Relaxed surfaces of LaNb2O6 (C2/m)

Miller indices refer to the conventional cell with roughly a = 9.8 Å, b = 4.1 Å, c = 7.3 Å, beta = 115.4°. A slab's termination, or an adsorbate's site, needn't be the most stable one. Unless it was free, the lattice is the bulk crystal's, which may come from another functional.

A (10-1) slab with O added as an adsorbate (La6Nb12O37), relaxed in RPBE with the first 36 atoms held:
55
Lattice="8.2181 0 0 0 9.3866 0 0 0 24.8532" pbc="T T F"
O 0 1.708 6.584
O 4.109 1.708 6.584
O 2.055 8.916 6.88
O 6.164 8.916 6.88
Nb 0 9.271 7.222
Nb 4.109 9.271 7.222
O 0 4.647 7.534
O 4.109 4.647 7.534
O 0 7.378 7.863
O 4.109 7.378 7.863
La 2.055 6.185 7.95
La 6.164 6.185 7.95
Nb 0 2.907 8.181
Nb 4.109 2.907 8.181
O 2.055 2.886 8.306
O 6.164 2.886 8.306
O 0 0.64 8.893
O 4.109 0.64 8.893
O 2.055 5.289 10.059
O 6.164 5.289 10.059
O 0 3.129 10.339
O 4.109 3.129 10.339
Nb 2.055 3.191 10.436
Nb 6.164 3.191 10.436
O 2.055 7.945 11.098
O 6.164 7.945 11.098
La 0 0 11.177
La 4.109 0 11.177
O 2.055 1.441 11.255
O 6.164 1.441 11.255
Nb 2.055 6.196 11.917
Nb 6.164 6.196 11.917
O 0 6.258 12.014
O 4.109 6.258 12.014
O 2.055 4.097 12.294
O 6.164 4.097 12.294
O 0.067 8.671 13.423
O 4.151 8.753 13.49
O 3.923 2.163 14.018
O 2.15 6.498 13.975
O 6.083 6.645 13.956
Nb 8.207 6.903 14.215
La 6.201 3.33 14.522
La 1.924 3.591 14.515
Nb 4.13 6.711 14.499
O 0.038 2.08 14.641
O 8.154 4.969 14.703
Nb 4.08 0.546 14.989
O 4.17 4.939 15.105
O 5.709 1.057 15.632
Nb 0.371 0.476 15.774
O 2.299 0.828 15.806
O 4.069 7.833 15.901
O 0.104 7.866 15.864
O 8.139 1.027 17.338

A (10-1) slab with CO added as an adsorbate (CLa6Nb12O37), relaxed in RPBE with the first 36 atoms held:
56
Lattice="8.2181 0 0 0 9.3866 0 0 0 24.8532" pbc="T T F"
O 0 1.708 6.584
O 4.109 1.708 6.584
O 2.055 8.916 6.88
O 6.164 8.916 6.88
Nb 0 9.271 7.222
Nb 4.109 9.271 7.222
O 0 4.647 7.534
O 4.109 4.647 7.534
O 0 7.378 7.863
O 4.109 7.378 7.863
La 2.055 6.185 7.95
La 6.164 6.185 7.95
Nb 0 2.907 8.181
Nb 4.109 2.907 8.181
O 2.055 2.886 8.306
O 6.164 2.886 8.306
O 0 0.64 8.893
O 4.109 0.64 8.893
O 2.055 5.289 10.059
O 6.164 5.289 10.059
O 0 3.129 10.339
O 4.109 3.129 10.339
Nb 2.055 3.191 10.436
Nb 6.164 3.191 10.436
O 2.055 7.945 11.098
O 6.164 7.945 11.098
La 0 0 11.177
La 4.109 0 11.177
O 2.055 1.441 11.255
O 6.164 1.441 11.255
Nb 2.055 6.196 11.917
Nb 6.164 6.196 11.917
O 0 6.258 12.014
O 4.109 6.258 12.014
O 2.055 4.097 12.294
O 6.164 4.097 12.294
O 3.927 8.721 13.399
O 8.118 8.707 13.53
O 6.174 6.344 13.98
O 2.04 6.54 14.103
Nb 4.063 6.529 14.201
O 4.239 2.003 14.304
O 8.158 1.994 14.313
Nb 0.064 6.626 14.264
La 2.006 3.145 14.405
La 6.231 3.436 14.444
O 0.074 4.787 14.804
O 4.032 4.777 14.815
Nb 3.982 0.218 15.04
Nb 7.878 0.243 15.283
O 2.241 0.65 15.503
O 6.078 0.537 15.625
O 4.196 7.728 15.711
O 8.107 7.64 15.817
C 0.225 0.898 17.351
O 0.526 1.101 18.454

A (10-1) slab with CO added as an adsorbate (CLa6Nb12O37), relaxed in RPBE with the first 36 atoms held:
56
Lattice="8.2181 0 0 0 9.3866 0 0 0 24.8532" pbc="T T F"
O 0 1.708 6.584
O 4.109 1.708 6.584
O 2.055 8.916 6.88
O 6.164 8.916 6.88
Nb 0 9.271 7.222
Nb 4.109 9.271 7.222
O 0 4.647 7.534
O 4.109 4.647 7.534
O 0 7.378 7.863
O 4.109 7.378 7.863
La 2.055 6.185 7.95
La 6.164 6.185 7.95
Nb 0 2.907 8.181
Nb 4.109 2.907 8.181
O 2.055 2.886 8.306
O 6.164 2.886 8.306
O 0 0.64 8.893
O 4.109 0.64 8.893
O 2.055 5.289 10.059
O 6.164 5.289 10.059
O 0 3.129 10.339
O 4.109 3.129 10.339
Nb 2.055 3.191 10.436
Nb 6.164 3.191 10.436
O 2.055 7.945 11.098
O 6.164 7.945 11.098
La 0 0 11.177
La 4.109 0 11.177
O 2.055 1.441 11.255
O 6.164 1.441 11.255
Nb 2.055 6.196 11.917
Nb 6.164 6.196 11.917
O 0 6.258 12.014
O 4.109 6.258 12.014
O 2.055 4.097 12.294
O 6.164 4.097 12.294
O 4.254 8.701 13.432
O 0.581 8.792 13.426
O 6.103 6.579 14.046
O 3.806 1.965 14.101
O 2.019 6.295 14.082
Nb 8.116 6.466 14.119
Nb 4.084 6.577 14.17
La 5.931 3.103 14.403
La 2.057 3.545 14.476
O 8.053 4.724 14.746
O 8.016 1.811 14.799
O 4.158 4.738 14.813
Nb 0.468 0.087 15.127
Nb 4.029 0.23 15.111
O 3.959 7.711 15.721
O 8.003 7.818 15.721
O 2.165 0.553 15.848
O 5.522 0.923 15.854
C 1.994 4.291 17.623
O 1.969 4.679 18.692

A (10-1) slab with C added as an adsorbate (CLa6Nb12O36), relaxed in RPBE with the first 36 atoms held:
55
Lattice="8.2181 0 0 0 9.3866 0 0 0 24.8532" pbc="T T F"
O 0 1.708 6.584
O 4.109 1.708 6.584
O 2.055 8.916 6.88
O 6.164 8.916 6.88
Nb 0 9.271 7.222
Nb 4.109 9.271 7.222
O 0 4.647 7.534
O 4.109 4.647 7.534
O 0 7.378 7.863
O 4.109 7.378 7.863
La 2.055 6.185 7.95
La 6.164 6.185 7.95
Nb 0 2.907 8.181
Nb 4.109 2.907 8.181
O 2.055 2.886 8.306
O 6.164 2.886 8.306
O 0 0.64 8.893
O 4.109 0.64 8.893
O 2.055 5.289 10.059
O 6.164 5.289 10.059
O 0 3.129 10.339
O 4.109 3.129 10.339
Nb 2.055 3.191 10.436
Nb 6.164 3.191 10.436
O 2.055 7.945 11.098
O 6.164 7.945 11.098
La 0 0 11.177
La 4.109 0 11.177
O 2.055 1.441 11.255
O 6.164 1.441 11.255
Nb 2.055 6.196 11.917
Nb 6.164 6.196 11.917
O 0 6.258 12.014
O 4.109 6.258 12.014
O 2.055 4.097 12.294
O 6.164 4.097 12.294
O 0.166 8.661 13.501
O 4.279 8.743 13.464
O 2.008 6.531 13.982
O 6.225 6.459 13.959
O 8.058 2.132 14.096
O 4.113 2.024 14.198
Nb 4.071 6.666 14.254
La 1.92 3.213 14.474
La 6.112 3.401 14.456
Nb 8.209 6.698 14.45
O 4.096 4.895 14.832
O 0.034 4.89 15.01
Nb 0.049 0.417 15.098
Nb 4.352 0.351 15.155
O 6.115 0.786 15.644
C 1.773 0.756 15.813
O 4.137 7.762 15.769
O 8.044 7.742 15.906
O 2.942 0.941 16.461

A (10-1) slab with C added as an adsorbate (CLa6Nb12O36), relaxed in RPBE with the first 36 atoms held:
55
Lattice="8.2181 0 0 0 9.3866 0 0 0 24.8532" pbc="T T F"
O 0 1.708 6.584
O 4.109 1.708 6.584
O 2.055 8.916 6.88
O 6.164 8.916 6.88
Nb 0 9.271 7.222
Nb 4.109 9.271 7.222
O 0 4.647 7.534
O 4.109 4.647 7.534
O 0 7.378 7.863
O 4.109 7.378 7.863
La 2.055 6.185 7.95
La 6.164 6.185 7.95
Nb 0 2.907 8.181
Nb 4.109 2.907 8.181
O 2.055 2.886 8.306
O 6.164 2.886 8.306
O 0 0.64 8.893
O 4.109 0.64 8.893
O 2.055 5.289 10.059
O 6.164 5.289 10.059
O 0 3.129 10.339
O 4.109 3.129 10.339
Nb 2.055 3.191 10.436
Nb 6.164 3.191 10.436
O 2.055 7.945 11.098
O 6.164 7.945 11.098
La 0 0 11.177
La 4.109 0 11.177
O 2.055 1.441 11.255
O 6.164 1.441 11.255
Nb 2.055 6.196 11.917
Nb 6.164 6.196 11.917
O 0 6.258 12.014
O 4.109 6.258 12.014
O 2.055 4.097 12.294
O 6.164 4.097 12.294
O 7.923 8.727 13.447
O 4.009 8.672 13.477
O 8.146 1.986 14.033
O 6.075 6.461 13.971
O 2.158 6.614 13.955
O 4.336 2.067 14.08
Nb 0.119 6.782 14.198
Nb 4.127 6.634 14.483
La 2.11 3.218 14.574
La 6.301 3.55 14.589
O 0.057 4.999 14.713
Nb 4.159 0.417 15.016
O 4.041 4.866 15.097
Nb 7.744 0.306 15.216
C 0.045 2.196 15.557
O 5.941 0.514 15.827
O 2.623 0.925 15.795
O 0.142 7.893 15.8
O 4.165 7.713 15.911

A (10-1) slab with H added as an adsorbate (HLa6Nb12O36), relaxed in RPBE with the first 36 atoms held:
55
Lattice="8.2181 0 0 0 9.3866 0 0 0 24.8532" pbc="T T F"
O 0 1.708 6.584
O 4.109 1.708 6.584
O 2.055 8.916 6.88
O 6.164 8.916 6.88
Nb 0 9.271 7.222
Nb 4.109 9.271 7.222
O 0 4.647 7.534
O 4.109 4.647 7.534
O 0 7.378 7.863
O 4.109 7.378 7.863
La 2.055 6.185 7.95
La 6.164 6.185 7.95
Nb 0 2.907 8.181
Nb 4.109 2.907 8.181
O 2.055 2.886 8.306
O 6.164 2.886 8.306
O 0 0.64 8.893
O 4.109 0.64 8.893
O 2.055 5.289 10.059
O 6.164 5.289 10.059
O 0 3.129 10.339
O 4.109 3.129 10.339
Nb 2.055 3.191 10.436
Nb 6.164 3.191 10.436
O 2.055 7.945 11.098
O 6.164 7.945 11.098
La 0 0 11.177
La 4.109 0 11.177
O 2.055 1.441 11.255
O 6.164 1.441 11.255
Nb 2.055 6.196 11.917
Nb 6.164 6.196 11.917
O 0 6.258 12.014
O 4.109 6.258 12.014
O 2.055 4.097 12.294
O 6.164 4.097 12.294
O 4.291 8.667 13.395
O 0.054 8.737 13.498
O 3.873 1.963 13.918
O 2.081 6.312 13.977
O 6.165 6.51 14.131
Nb 4.174 6.593 14.243
Nb 8.166 6.583 14.198
La 6.067 3.173 14.434
La 2.032 3.491 14.447
O 0.02 1.921 14.549
O 8.142 4.766 14.728
O 4.173 4.759 14.844
Nb 4.068 0.341 14.992
Nb 0.482 0.187 15.225
O 2.242 0.696 15.745
O 5.541 1.066 15.736
O 4.002 7.76 15.7
O 0.227 7.656 15.759
H 7.685 0.494 16.641
